Relaxed point defects in CsSmP2S6 (P21)

Each is one defect in a periodic cell, named by the atoms that it adds and removes. Nearby atoms may have rearranged, and its site needn't be the most stable one. Unless it was free, the lattice is the bulk crystal's, which may come from another functional.

Sm in place of one Cs atom (Cs5P12S36Sm7, charge +2), relaxed in r2SCAN:
60
Lattice="6.6086 7.404 -0.4612 5.5503 0 10.658 13.2171 -7.404 -0.9224" pbc="T T T"
Sm 18.095 -1.971 -1.191
Sm 15.096 1.596 -0.873
S 12.551 -6.586 -0.843
S 14.154 -3.042 -0.826
Sm 11.382 -2.075 -0.779
S 7.415 -3.135 -0.513
S 7.535 4.406 -0.46
S 16.366 -0.632 0.856
P 12.034 1.568 0.894
S 10.509 2.934 0.907
P 12.224 -5.789 1.01
S 10.689 -4.449 1.014
S 9.578 -0.67 0.961
S 2.781 -0.555 1.317
S 3.972 3.072 1.342
P 5.365 1.572 1.383
S 19.498 -1.509 1.478
S 13.771 2.243 1.63
P 18.112 -0.114 1.735
S 12.603 -1.557 1.823
S 13.933 -5.178 1.905
P 11.216 -0.138 2.095
S 7.163 2.097 2.05
S 5.664 -1.545 2.459
P 4.315 -0.076 2.548
S 18.039 0.544 3.662
Cs 17.857 -3.37 4
S 10.873 0.4 3.962
Sm 20.766 0.935 4.027
S 3.748 0.511 4.426
Cs 10.925 -3.255 4.482
Cs 10.857 3.864 4.598
Cs 14.379 0.251 4.716
Cs 7.505 0.098 5.137
S 14.563 -3.683 5.152
S 14.301 4.013 5.248
S 7.833 4.969 5.856
S 19.527 1.772 6.671
P 14.171 -4.058 7.118
P 14.039 3.494 7.134
S 18.178 -1.441 7.344
S 12.687 2.051 7.456
S 6.41 2.364 7.633
P 7.637 3.958 7.571
S 11.481 -1.637 7.653
S 11.549 6.016 7.728
P 19.938 -2.037 8.068
S 21.433 -0.627 8.148
S 15.707 2.992 8.223
S 15.782 -4.459 8.299
P 13.243 -2.302 8.288
S 14.736 -0.907 8.26
P 13.283 5.243 8.328
S 9.33 3.351 8.563
S 8.224 -0.808 8.668
S 17.896 0.73 9.706
Sm 13.941 1.57 10.023
S 11.088 0.708 10.182
Sm 7.679 1.691 10.22
Sm 10.188 -2.136 10.327

Sm in place of one Cs atom (Cs5P12S36Sm7, charge +1, atomic moments summing to 0.6 μB), relaxed in r2SCAN:
60
Lattice="6.6086 7.404 -0.4612 5.5503 0 10.658 13.2171 -7.404 -0.9224" pbc="T T T"
Sm 18.034 -1.979 -1.215
Sm 15.07 1.684 -0.93
S 14.117 -2.995 -0.841
S 7.485 4.386 -0.45
S 7.334 -3.081 -0.317
Sm 4.625 -2.128 -0.284
S 16.327 -0.593 0.794
P 12.181 -5.787 0.906
P 12.047 1.539 0.924
S 10.52 2.907 0.95
S 10.662 -4.428 0.976
S 9.573 -0.678 1.023
S 19.457 -1.486 1.388
S 2.788 -0.567 1.375
P 5.361 1.573 1.405
S 3.961 3.068 1.383
S 13.929 -5.176 1.707
P 18.079 -0.083 1.671
S 13.789 2.176 1.672
S 12.6 -1.596 1.827
P 11.233 -0.169 2.122
S 7.155 2.105 2.091
S 5.698 -1.541 2.467
P 4.342 -0.08 2.581
S 18.033 0.587 3.583
Cs 18.029 -3.413 3.916
S 10.93 0.369 4.003
Sm 14.209 -6.386 4.411
S 3.816 0.516 4.449
Cs 11.062 -3.245 4.595
Cs 10.944 3.829 4.577
Cs 14.454 0.157 4.767
S 14.854 -3.847 4.859
Cs 7.546 0.088 5.171
S 14.372 4.004 5.28
S 7.933 4.863 5.881
S 19.584 1.868 6.458
P 14.204 -3.896 6.924
P 14.054 3.488 7.161
S 18.146 -1.444 7.302
S 12.699 2.043 7.451
P 7.63 3.908 7.601
S 6.376 2.339 7.675
S 11.51 5.941 7.696
S 11.398 -1.584 7.802
P 19.908 -2.023 8.033
S 21.385 -0.599 8.1
S 15.721 -4.349 8.282
S 15.701 2.987 8.277
P 13.255 5.229 8.345
P 13.165 -2.314 8.427
S 14.65 -0.858 8.393
S 8.156 -0.786 8.731
S 9.28 3.293 8.658
S 18.004 -6.598 9.71
S 17.895 0.73 9.718
Sm 16.877 -2.065 9.854
Sm 13.939 1.547 10.056
S 11.104 0.707 10.215
Sm 7.565 1.708 10.337

Sm in place of one P atom (Cs6P11S36Sm7, charge +2), loosely relaxed in r2SCAN:
60
Lattice="6.6086 7.404 -0.4612 5.5503 0 10.658 13.2171 -7.404 -0.9224" pbc="T T T"
S 14.062 -2.996 -0.876
S 12.224 0.858 -0.821
Sm 14.938 1.689 -0.744
Sm 8.404 1.715 -0.559
Sm 11.454 -1.879 -0.483
S 7.377 4.413 -0.48
Sm 4.649 -2.047 -0.283
S 7.365 -3.021 -0.151
S 16.199 -0.591 0.587
P 12.021 -5.635 1.012
S 19.333 -1.307 1.01
S 10.474 3.072 1.045
S 10.536 -4.268 1.084
S 9.534 -0.55 1.111
P 11.974 1.692 1.064
P 5.418 1.561 1.245
S 3.922 2.983 1.161
S 2.898 -0.537 1.419
S 13.851 -5.121 1.53
P 17.886 -0.042 1.603
S 13.72 2.27 1.83
S 12.609 -1.398 1.991
S 7.141 2.24 1.987
S 5.878 -1.524 2.309
P 11.167 -0.014 2.255
P 4.556 -0.05 2.534
Cs 18.01 -3.373 3.298
S 17.671 0.365 3.51
S 10.863 0.496 4.124
Cs 20.995 0.539 4.343
S 4.27 0.59 4.368
S 14.991 -3.333 4.624
Cs 11.019 4.012 4.558
Cs 11.424 -3.455 4.662
Cs 14.375 0.156 4.789
Cs 7.61 0.209 5.239
S 14.499 4.072 5.294
S 7.729 4.45 5.746
P 20.529 -3.671 6.59
S 19.04 -5.044 6.781
Sm 16.214 -3.513 6.751
P 14.119 3.536 7.145
S 17.973 -1.355 7.371
S 12.832 2.025 7.447
S 13.584 -4.521 7.716
S 11.424 5.905 7.664
S 11.559 -1.752 7.775
S 21.15 -0.601 7.925
P 19.784 -2.082 7.955
S 14.852 -1.477 8.25
S 15.733 3.1 8.343
P 13.2 5.238 8.32
P 13.157 -2.664 8.527
S 8.948 3.07 8.546
S 16.182 -5.486 8.706
S 8.054 -0.721 8.756
Sm 23.389 -2.05 9.314
S 17.701 -6.497 9.662
S 11.248 0.689 10.076
Sm 7.376 1.644 10.413

Sm in place of one P atom (Cs6P11S36Sm7, charge +4), loosely relaxed in r2SCAN:
60
Lattice="6.6086 7.404 -0.4612 5.5503 0 10.658 13.2171 -7.404 -0.9224" pbc="T T T"
S 14.105 -3.009 -0.831
Sm 14.981 1.408 -0.583
Sm 8.42 1.853 -0.544
Sm 11.467 -1.883 -0.425
S 7.431 4.531 -0.426
S 16.199 -0.739 0.749
P 11.988 1.732 0.999
S 10.545 3.152 0.979
P 11.968 -5.638 1.122
S 10.476 -4.288 1.148
S 19.331 -1.338 1.131
S 9.539 -0.49 1.062
S 3.935 2.963 1.191
P 5.48 1.581 1.263
S 2.985 -0.578 1.427
S 13.817 -5.136 1.598
P 17.882 -0.072 1.723
S 13.749 2.327 1.748
S 12.591 -1.356 2.034
S 7.162 2.324 2.02
S 6.009 -1.526 2.223
P 11.157 0.063 2.23
P 4.667 -0.075 2.503
Cs 17.623 -3.334 3.347
S 17.651 0.355 3.626
Cs 21.056 0.096 4.128
S 10.836 0.636 4.069
S 4.379 0.562 4.349
Cs 10.901 4.146 4.527
Cs 10.89 -3.301 4.582
Cs 14.273 0.361 4.869
S 14.384 -3.707 5.204
Cs 7.659 0.289 5.26
S 14.296 4.161 5.281
S 7.527 4.174 5.698
S 19.05 -5.161 6.949
Sm 16.535 -3.663 6.871
S 13.718 -4.313 7.054
P 14.069 3.626 7.157
S 18.053 -1.422 7.374
S 12.793 2.123 7.523
S 11.712 -1.494 7.601
P 7.32 3.619 7.555
S 11.426 5.988 7.74
S 21.219 -0.662 7.925
P 19.859 -2.151 7.984
S 15.059 -1.513 8.075
P 13.262 -2.518 8.233
S 15.755 3.194 8.26
P 13.219 5.328 8.354
S 8.984 3.004 8.545
S 16.158 -5.466 8.782
S 8.101 -0.661 8.753
Sm 23.436 -2.099 9.364
S 17.643 -6.494 9.769
S 17.803 0.841 9.791
S 12.983 -3.284 10.077
S 11.308 0.745 10.078
Sm 10.285 -1.991 10.288
Sm 7.416 1.597 10.478

Sm in place of one P atom (Cs6P11S36Sm7, charge -2), loosely relaxed in r2SCAN:
60
Lattice="6.6086 7.404 -0.4612 5.5503 0 10.658 13.2171 -7.404 -0.9224" pbc="T T T"
Sm 17.868 -2.04 -1.207
S 14.149 -2.888 -0.945
Sm 8.516 1.553 -0.595
S 7.338 4.331 -0.365
Sm 4.603 -1.994 -0.276
S 7.137 -3.178 -0.16
Sm 1.822 1.683 -0.079
S 16.148 -0.49 0.526
P 12.044 -5.744 0.807
S 10.58 -4.315 0.821
P 12.154 1.516 1.007
S 10.61 2.882 0.981
S 9.599 -0.701 1.072
S 19.172 -1.436 1.333
S 13.793 -5.12 1.528
P 5.477 1.585 1.453
S 3.982 3.009 1.473
S 2.918 -0.532 1.629
P 17.807 0.01 1.593
S 12.624 -1.661 1.814
S 13.828 2.058 1.903
P 11.285 -0.212 2.12
S 7.244 2.177 2.161
S 5.934 -1.55 2.336
P 4.627 -0.088 2.684
S 17.539 0.609 3.459
Cs 18.07 -3.446 3.9
S 11.03 0.304 4.022
Cs 20.881 0.051 4.267
Cs 11.178 3.841 4.395
Cs 11.067 -3.326 4.548
S 14.951 -4.081 4.636
S 4.392 0.454 4.57
Cs 14.426 0.013 4.858
S 14.403 4.186 5.374
Cs 7.898 0.244 5.462
S 8.079 4.067 5.801
P 14.488 -3.78 6.543
S 19.511 2.402 6.777
S 18.222 -1.447 7.118
P 14.054 3.597 7.232
S 12.743 2.101 7.428
S 10.816 -1.178 7.718
P 7.598 3.585 7.659
S 11.346 5.794 7.727
S 21.421 -0.652 7.831
P 19.964 -2.073 7.853
S 6.18 2.199 7.887
S 15.841 -4.211 8.148
Sm 13.093 -2.182 8.154
S 15.06 -0.411 8.396
S 15.703 3.157 8.354
P 13.112 5.23 8.468
S 9.191 3.039 8.816
S 7.89 -0.699 8.975
Sm 20.597 1.921 9.493
S 17.854 -6.651 9.652
Sm 16.899 -1.939 9.759
S 18.028 0.749 9.784
S 11.226 0.75 10.249

Sm in place of one P atom (Cs6P11S36Sm7, charge -4), loosely relaxed in r2SCAN:
60
Lattice="6.6086 7.404 -0.4612 5.5503 0 10.658 13.2171 -7.404 -0.9224" pbc="T T T"
Sm 17.878 -2.118 -1.115
S 14.134 -2.865 -0.93
S 12.645 0.708 -0.68
Sm 8.518 1.56 -0.595
S 7.394 4.387 -0.386
S 7.131 -3.47 -0.119
Sm 1.832 1.709 -0.005
S 16.124 -0.481 0.554
P 11.998 -5.728 0.832
S 10.532 -4.314 0.801
S 16.894 -4.175 0.792
S 10.627 2.868 0.993
S 9.575 -0.703 1.08
P 12.168 1.521 1.164
P 5.24 1.832 1.215
S 19.184 -1.408 1.36
S 2.917 -0.495 1.479
S 13.739 -5.103 1.57
P 17.781 0.009 1.615
S 12.595 -1.691 1.894
S 7.043 2.357 2.069
P 11.239 -0.246 2.173
S 13.665 2.113 2.29
S 5.854 -1.449 2.385
P 4.595 0.098 2.549
S 17.509 0.544 3.502
Cs 18.086 -3.42 3.937
S 10.901 0.208 4.078
Cs 20.927 0.155 4.235
Cs 11.155 3.807 4.365
S 4.258 0.601 4.46
Cs 11.029 -3.424 4.551
S 14.903 -3.843 4.653
Cs 14.302 -0.134 4.911
Cs 7.681 0.22 5.242
S 14.354 4.199 5.329
S 8.124 4.097 5.865
P 14.313 -3.637 6.554
S 19.615 2.243 6.684
S 18.318 -1.387 7.118
P 14.053 3.611 7.199
S 10.868 -1.732 7.426
S 12.722 2.137 7.424
P 7.644 3.56 7.709
S 11.358 5.809 7.75
S 21.529 -0.73 7.843
P 20.013 -2.086 7.873
S 6.206 2.194 7.893
S 15.786 -3.979 8.116
S 15.304 -0.282 8.302
S 15.7 3.136 8.287
P 13.163 5.272 8.433
Sm 13.198 -1.953 8.458
S 7.948 -0.66 8.875
S 9.234 2.981 8.878
Sm 20.712 1.863 9.308
S 17.821 -6.64 9.679
Sm 16.936 -1.853 9.772
S 12.032 -0.066 10.031
Sm 10.219 -2.062 10.28

Sm in place of one P atom (Cs6P11S36Sm7, charge +3, atomic moments summing to 0.6 μB), relaxed in r2SCAN:
60
Lattice="6.6086 7.404 -0.4612 5.5503 0 10.658 13.2171 -7.404 -0.9224" pbc="T T T"
S 14.107 -3.002 -0.885
S 12.246 0.875 -0.854
Sm 14.951 1.637 -0.765
Sm 8.428 1.828 -0.519
Sm 11.507 -1.844 -0.443
S 7.414 4.514 -0.441
S 7.43 -3.069 -0.269
Sm 4.721 -1.998 -0.323
S 16.182 -0.6 0.577
P 12.017 1.726 1.033
S 10.552 3.138 1.021
P 12.017 -5.637 1.055
S 10.54 -4.265 1.062
S 19.274 -1.347 1.119
S 9.557 -0.494 1.086
S 3.933 2.989 1.156
P 5.46 1.594 1.264
S 2.954 -0.546 1.421
S 13.86 -5.148 1.557
P 17.839 -0.04 1.643
S 13.785 2.272 1.776
S 12.605 -1.365 2.045
S 7.148 2.324 2.027
P 11.176 0.052 2.247
S 5.955 -1.493 2.29
P 4.613 -0.038 2.528
Cs 17.635 -3.306 3.331
S 17.559 0.388 3.54
S 10.846 0.615 4.093
Cs 20.963 0.205 4.175
S 4.306 0.608 4.363
Cs 10.932 4.122 4.549
Cs 11.075 -3.396 4.627
S 14.638 -3.648 4.929
Cs 14.258 0.203 4.913
Cs 7.628 0.259 5.236
S 14.371 4.108 5.291
S 7.535 4.207 5.648
S 19.032 -5.135 6.891
Sm 16.409 -3.646 6.86
P 14.094 3.59 7.164
S 18.016 -1.402 7.351
S 13.666 -4.483 7.526
S 12.814 2.087 7.525
P 7.295 3.641 7.501
S 11.68 -1.664 7.705
S 11.441 5.963 7.698
P 19.832 -2.128 7.929
S 21.199 -0.652 7.862
S 15.005 -1.557 8.188
S 15.751 3.168 8.311
P 13.223 5.302 8.34
P 13.244 -2.643 8.424
S 8.971 3.034 8.489
S 16.22 -5.563 8.726
S 8.101 -0.683 8.739
Sm 23.41 -2.065 9.323
S 17.733 -6.526 9.722
S 11.304 0.735 10.093
Sm 7.421 1.623 10.421

Sm in place of one P atom (Cs6P11S36Sm7, charge +1, atomic moments summing to 0.7 μB), relaxed in r2SCAN:
60
Lattice="6.6086 7.404 -0.4612 5.5503 0 10.658 13.2171 -7.404 -0.9224" pbc="T T T"
S 14.118 -2.891 -0.859
Sm 15.013 1.732 -0.791
Sm 11.323 -2.186 -0.527
S 7.418 4.403 -0.475
Sm 4.623 -2.051 -0.266
S 7.354 -2.989 -0.212
S 16.234 -0.615 0.614
P 12.08 -5.774 1.028
S 9.518 -0.609 1.018
P 12.007 1.591 0.965
S 10.508 2.989 0.977
S 19.335 -1.484 1.155
S 3.956 2.992 1.22
S 10.554 -4.435 1.289
P 5.436 1.564 1.277
S 2.902 -0.536 1.456
S 13.866 -5.111 1.569
P 17.93 -0.146 1.668
S 13.73 2.219 1.759
S 12.537 -1.534 1.939
S 7.184 2.21 1.994
P 11.158 -0.095 2.16
S 5.888 -1.548 2.31
P 4.572 -0.07 2.552
Cs 18.033 -3.487 3.421
S 17.677 0.264 3.577
S 10.836 0.461 4.022
Cs 20.997 0.547 4.327
S 4.298 0.518 4.41
S 14.881 -3.284 4.45
Cs 11.026 3.978 4.515
Cs 11.351 -3.465 4.702
Cs 14.319 0.191 4.665
Cs 7.639 0.26 5.293
S 14.478 4.115 5.284
S 7.787 4.454 5.771
P 20.583 -3.644 6.633
Sm 16.028 -3.321 6.643
S 19.098 -5.002 6.836
P 14.124 3.555 7.138
S 17.999 -1.355 7.349
S 12.825 2.049 7.417
S 13.389 -4.387 7.576
S 11.447 5.897 7.665
S 11.449 -1.62 7.797
S 21.211 -0.526 7.91
P 19.826 -2.014 7.958
S 14.742 -1.327 8.207
S 15.747 3.088 8.309
P 13.221 5.25 8.332
P 13.066 -2.576 8.462
S 8.987 3.106 8.612
S 16.148 -4.804 8.841
S 8.062 -0.701 8.788
Sm 23.445 -2.014 9.355
S 17.832 -6.603 9.77
S 17.844 0.737 9.781
S 11.247 0.687 10.107
Sm 13.97 1.67 10.06
Sm 7.336 1.691 10.481

Sm in place of one P atom (Cs6P11S36Sm7, charge -1, atomic moments summing to 0.6 μB), loosely relaxed in r2SCAN:
60
Lattice="6.6086 7.404 -0.4612 5.5503 0 10.658 13.2171 -7.404 -0.9224" pbc="T T T"
Sm 17.879 -2.035 -1.213
Sm 15.011 1.823 -1.006
S 14.141 -2.887 -0.926
S 7.344 4.345 -0.367
S 7.194 -3.142 -0.255
Sm 4.618 -1.99 -0.289
Sm 1.851 1.686 -0.079
S 16.171 -0.517 0.574
P 12.07 -5.751 0.837
S 10.593 -4.325 0.839
P 12.117 1.556 0.979
S 10.591 2.921 0.977
S 9.609 -0.681 1.087
S 19.196 -1.455 1.331
P 5.482 1.59 1.432
S 3.99 3.017 1.467
S 13.816 -5.11 1.55
S 2.93 -0.537 1.632
P 17.844 -0.005 1.621
S 12.648 -1.605 1.801
S 13.847 2.092 1.794
P 11.295 -0.17 2.127
S 7.256 2.175 2.124
S 5.959 -1.546 2.315
P 4.65 -0.085 2.663
S 17.604 0.592 3.491
Cs 18.025 -3.418 3.908
S 11.063 0.356 4.024
Cs 20.974 0.007 4.11
Cs 10.993 -3.293 4.444
Cs 11.125 3.914 4.409
S 4.446 0.473 4.553
S 14.829 -3.962 4.761
Cs 14.465 0.343 4.902
Cs 7.906 0.261 5.443
S 14.377 4.177 5.367
S 8.029 4.089 5.802
P 14.528 -4.192 6.685
S 19.441 2.261 6.798
S 18.175 -1.466 7.157
P 14.036 3.608 7.235
S 12.712 2.123 7.451
S 10.824 -1.21 7.689
P 7.578 3.601 7.665
S 11.354 5.832 7.732
P 19.938 -2.067 7.872
S 21.381 -0.623 7.854
S 6.178 2.199 7.898
Sm 13.081 -2.246 8.028
S 15.907 -4.445 8.155
S 15.692 3.141 8.34
S 15.027 -0.493 8.381
P 13.118 5.252 8.471
S 9.185 3.069 8.807
S 7.91 -0.69 8.969
S 17.882 -6.651 9.681
Sm 16.915 -1.917 9.806
S 17.957 0.778 9.753
Sm 14.043 1.543 10.044
S 11.21 0.762 10.226

Sm in place of one P atom (Cs6P11S36Sm7, charge -3, atomic moments summing to 0.6 μB), loosely relaxed in r2SCAN:
60
Lattice="6.6086 7.404 -0.4612 5.5503 0 10.658 13.2171 -7.404 -0.9224" pbc="T T T"
Sm 17.887 -2.075 -1.139
S 14.174 -2.857 -0.92
S 12.616 0.724 -0.692
S 7.391 4.372 -0.39
Sm 4.613 -2.115 -0.278
S 7.142 -3.428 -0.034
Sm 1.836 1.712 -0.021
S 16.135 -0.475 0.56
S 17.004 -4.215 0.708
P 12.019 -5.726 0.839
S 10.551 -4.311 0.816
S 10.564 2.835 0.991
S 9.562 -0.732 1.05
P 12.129 1.512 1.161
P 5.327 1.76 1.259
S 19.192 -1.407 1.363
S 2.925 -0.487 1.511
S 13.766 -5.103 1.566
P 17.798 0.015 1.624
S 12.577 -1.685 1.889
S 7.141 2.267 2.066
P 11.206 -0.253 2.167
S 5.919 -1.408 2.294
S 13.627 2.102 2.285
P 4.609 0.085 2.57
S 17.513 0.56 3.505
Cs 18.084 -3.448 3.929
S 10.871 0.212 4.069
Cs 20.895 0.135 4.289
Cs 11.177 3.879 4.337
Cs 11.056 -3.411 4.544
S 4.278 0.52 4.493
S 14.894 -3.906 4.658
Cs 14.314 -0.143 4.9
Cs 7.686 0.29 5.288
S 14.41 4.27 5.342
S 8.119 4.085 5.852
P 14.356 -3.653 6.557
S 19.546 2.355 6.765
S 18.307 -1.402 7.128
P 14.069 3.641 7.187
S 12.735 2.166 7.368
S 10.869 -1.612 7.516
P 7.65 3.568 7.703
S 11.372 5.828 7.745
S 21.513 -0.694 7.834
P 20.019 -2.077 7.874
S 6.208 2.207 7.916
S 15.792 -4.025 8.136
S 15.251 -0.317 8.345
S 15.695 3.121 8.302
P 13.164 5.277 8.44
Sm 13.253 -2.08 8.474
S 7.958 -0.666 8.916
S 9.241 3.002 8.867
Sm 20.705 1.857 9.377
S 11.731 -0.024 9.63
S 17.833 -6.63 9.68
Sm 16.966 -1.868 9.786
Sm 13.984 1.54 10.011

Sm in place of one S atom (Cs6P12S35Sm7, charge +1), loosely relaxed in r2SCAN:
60
Lattice="6.6086 7.404 -0.4612 5.5503 0 10.658 13.2171 -7.404 -0.9224" pbc="T T T"
S 7.577 -2.919 -0.517
Sm 8.242 1.613 -0.543
S 7.529 4.438 -0.382
S 5.498 0.707 -0.308
Sm 4.73 -2.161 -0.239
S 16.613 -3.575 0.151
Sm 14.583 -1.995 0.165
S 16.486 -0.124 0.471
P 12.229 -5.627 0.702
S 10.626 -4.344 0.718
P 12.137 1.422 0.824
S 10.636 2.777 0.826
S 9.57 -0.683 0.98
S 13.998 -4.748 1.173
S 19.344 -1.4 1.401
S 13.888 2.089 1.492
S 3.063 -0.738 1.636
P 18.164 0.161 1.692
P 5.426 1.477 1.677
S 12.457 -1.822 1.873
P 11.233 -0.191 2.05
S 7.374 1.98 2.113
S 6.058 -1.93 2.324
P 4.829 -0.381 2.683
S 17.815 0.744 3.525
Cs 17.593 -3.702 3.705
S 11.044 0.356 3.924
Cs 21.139 0.273 4.504
Cs 10.832 3.878 4.548
Cs 10.806 -3.287 4.564
S 4.52 0.076 4.6
Cs 14.483 0.418 4.807
S 14.268 -3.209 5.135
S 14.253 4.069 5.321
Cs 7.846 0.272 5.362
S 7.556 4.22 5.781
S 19.244 2.158 6.883
P 13.981 -3.803 6.991
S 17.942 -1.678 7.098
P 14.016 3.489 7.195
S 12.591 2.116 7.497
S 11.358 -1.551 7.707
P 7.482 3.592 7.653
S 11.629 5.972 7.657
S 15.686 -4.357 8.009
P 19.602 -2.323 8.023
S 6.299 2.028 8.053
P 13.173 -2.125 8.249
S 14.61 -0.662 8.199
S 21.099 -0.825 8.253
S 15.667 2.925 8.273
P 13.325 5.234 8.394
S 9.289 3.207 8.498
S 8.293 -0.862 8.803
Sm 23.659 -1.871 9.339
Sm 20.592 1.766 9.45
S 18.113 -6.606 9.624
Sm 16.539 -2.1 9.6
S 18.027 0.414 9.695
Sm 7.941 1.553 10.458

Sm in place of one S atom (Cs6P12S35Sm7, charge +3), loosely relaxed in r2SCAN:
60
Lattice="6.6086 7.404 -0.4612 5.5503 0 10.658 13.2171 -7.404 -0.9224" pbc="T T T"
Sm 18.012 -2.063 -1.142
S 14.272 -2.962 -0.976
Sm 15.167 1.593 -1.001
S 7.392 -3.198 -0.496
Sm 8.423 1.643 -0.362
S 5.657 0.739 -0.327
Sm 4.703 -2.063 -0.162
S 7.529 4.491 -0.159
S 16.29 -0.526 0.626
P 12.237 -5.814 0.842
S 10.769 -4.35 0.816
S 9.862 -0.786 0.929
P 12.204 1.385 1.01
S 10.734 2.747 1.24
S 12.98 -1.79 1.502
P 5.495 1.574 1.535
S 4.066 3.055 1.527
S 13.925 -5.13 1.723
S 19.178 -1.452 1.697
S 2.913 -0.514 1.66
P 17.925 0.074 1.682
S 14.021 1.815 1.696
P 11.527 -0.507 2.066
S 7.283 2.109 2.245
S 5.821 -1.608 2.408
P 4.578 -0.063 2.751
Cs 8.63 -2.818 3.116
S 17.623 1.138 3.391
Sm 12.219 -3.631 3.47
S 11.344 -0.745 4.069
Cs 17.535 -3.526 4.269
Cs 21.008 0.017 4.364
S 4.429 0.44 4.648
Cs 11.136 3.982 4.794
Cs 14.685 0.464 5.243
Cs 7.941 0.36 5.491
S 7.831 4.016 5.674
S 14.561 4.164 5.655
S 12.984 -4.45 5.934
P 14.356 -3.156 6.795
S 18.286 -1.439 7.126
P 14.142 3.572 7.484
P 7.618 3.578 7.583
S 12.759 2.153 7.695
P 20.04 -2.104 7.845
S 11.411 -1.443 7.857
S 21.483 -0.643 7.876
S 11.579 5.92 7.881
S 6.275 2.149 7.977
S 15.59 -4.259 8.1
P 13.196 -2.112 8.408
S 14.673 -0.671 8.612
S 15.783 3.034 8.583
P 13.315 5.286 8.622
S 9.322 3.138 8.654
S 8.223 -0.745 8.949
Sm 17.026 -2.125 9.603
S 18.086 -6.67 9.716
S 17.992 0.685 9.741
Sm 7.689 1.68 10.475

Sm in place of one S atom (Cs6P12S35Sm7, charge +5), loosely relaxed in r2SCAN:
60
Lattice="6.6086 7.404 -0.4612 5.5503 0 10.658 13.2171 -7.404 -0.9224" pbc="T T T"
S 12.593 0.167 -0.758
Sm 10.638 -2.108 -0.657
S 7.779 4.553 -0.453
S 7.629 -2.89 -0.362
Sm 4.698 -2.09 -0.259
S 16.518 -0.481 0.19
Sm 14.339 -2.12 0.35
P 12.209 -5.752 0.615
S 10.819 2.768 0.758
S 10.603 -4.533 0.881
P 12.252 1.353 0.964
S 13.997 -4.86 1.117
S 19.425 -1.552 1.288
S 9.443 -0.465 1.295
P 5.438 1.668 1.401
S 3.94 3.151 1.36
P 18.166 -0.049 1.532
S 2.98 -0.621 1.618
S 14.003 1.993 1.64
S 12.278 -1.883 2.005
S 7.194 2.348 2.013
S 6.038 -1.469 2.242
P 11.203 -0.121 2.269
P 4.683 -0.05 2.642
S 17.67 0.498 3.325
Cs 17.715 -3.361 4.006
S 11.171 0.42 4.134
Cs 21.061 0.528 4.309
Cs 11.016 3.999 4.331
S 4.446 0.496 4.509
Cs 10.91 -3.501 4.754
Cs 14.554 0.377 4.955
Cs 7.849 0.164 5.074
S 14.329 4.046 5.242
S 14.347 -3.244 5.31
S 7.89 4.435 5.85
S 19.294 2.121 7.06
P 14.109 3.506 7.116
P 14.034 -3.823 7.159
S 17.52 -1.587 7.213
S 19.404 -4.472 7.422
S 12.677 2.163 7.498
S 11.609 5.894 7.632
P 7.948 3.945 7.71
S 11.368 -1.578 7.794
S 20.816 -1.699 8.1
S 15.701 -4.38 8.246
S 15.758 2.983 8.229
P 18.771 -2.583 8.302
S 14.567 -0.619 8.325
P 13.399 5.271 8.269
P 13.181 -2.119 8.367
S 9.469 2.935 8.493
S 8.287 -0.728 8.609
S 18.11 -6.683 9.497
Sm 20.542 1.779 9.58
Sm 13.923 1.71 10.036
S 11.065 0.827 10.188
Sm 10.665 5.283 10.233
Sm 7.867 1.388 10.425

Sm in place of one S atom (Cs6P12S35Sm7, charge -1), loosely relaxed in r2SCAN:
60
Lattice="6.6086 7.404 -0.4612 5.5503 0 10.658 13.2171 -7.404 -0.9224" pbc="T T T"
Sm 17.924 -2.133 -1.182
S 9.28 -0.277 -0.404
Sm 5.057 -1.906 -0.271
S 5.723 1.008 -0.274
S 7.499 4.765 -0.269
Sm 1.827 1.711 -0.079
Sm 8.364 2.105 -0.003
S 16.214 -0.72 0.604
P 12.069 -5.935 0.896
S 10.524 -4.615 0.904
P 12.084 1.536 0.93
S 10.852 3.211 0.98
S 19.202 -1.669 1.497
S 13.943 2.072 1.488
S 13.797 -5.213 1.591
S 3.156 -0.669 1.627
P 5.38 1.728 1.601
S 3.824 3.046 1.625
P 17.883 -0.193 1.698
S 11.562 -1.624 1.795
S 6.303 -1.353 2.329
P 10.785 0.241 2.319
S 7.045 2.48 2.451
P 4.784 -0.096 2.72
Cs 14.383 -0.756 3.544
S 17.588 0.418 3.558
S 11.447 0.668 4.201
Cs 17.757 -3.447 4.389
Cs 21.004 0.118 4.357
Cs 11.218 4.089 4.444
Cs 10.912 -3.537 4.523
S 4.525 0.363 4.624
S 14.277 -3.763 5.11
Cs 8.116 0.342 5.317
S 14.478 4.155 5.491
S 8.064 4.014 5.788
S 19.2 1.896 6.945
P 13.95 -4.052 7.056
S 16.778 -1.529 7.128
P 14.191 3.655 7.368
P 19.892 -2.057 7.677
S 11.413 -1.627 7.688
S 12.969 2.065 7.683
P 7.657 3.583 7.688
S 11.578 5.895 7.703
S 21.563 -0.805 7.889
Sm 15.436 0.462 7.859
S 6.299 2.103 7.903
S 15.655 -4.623 8.086
P 13.372 -2.116 8.104
S 15.82 3.205 8.541
P 13.335 5.396 8.47
S 9.282 2.99 8.823
S 8.253 -0.662 8.886
Sm 20.572 1.494 9.499
S 19.519 -2.93 9.577
S 17.916 -6.774 9.716
S 17.892 0.626 9.719
Sm 16.669 -2.343 9.761
S 13.233 -3.045 10.017
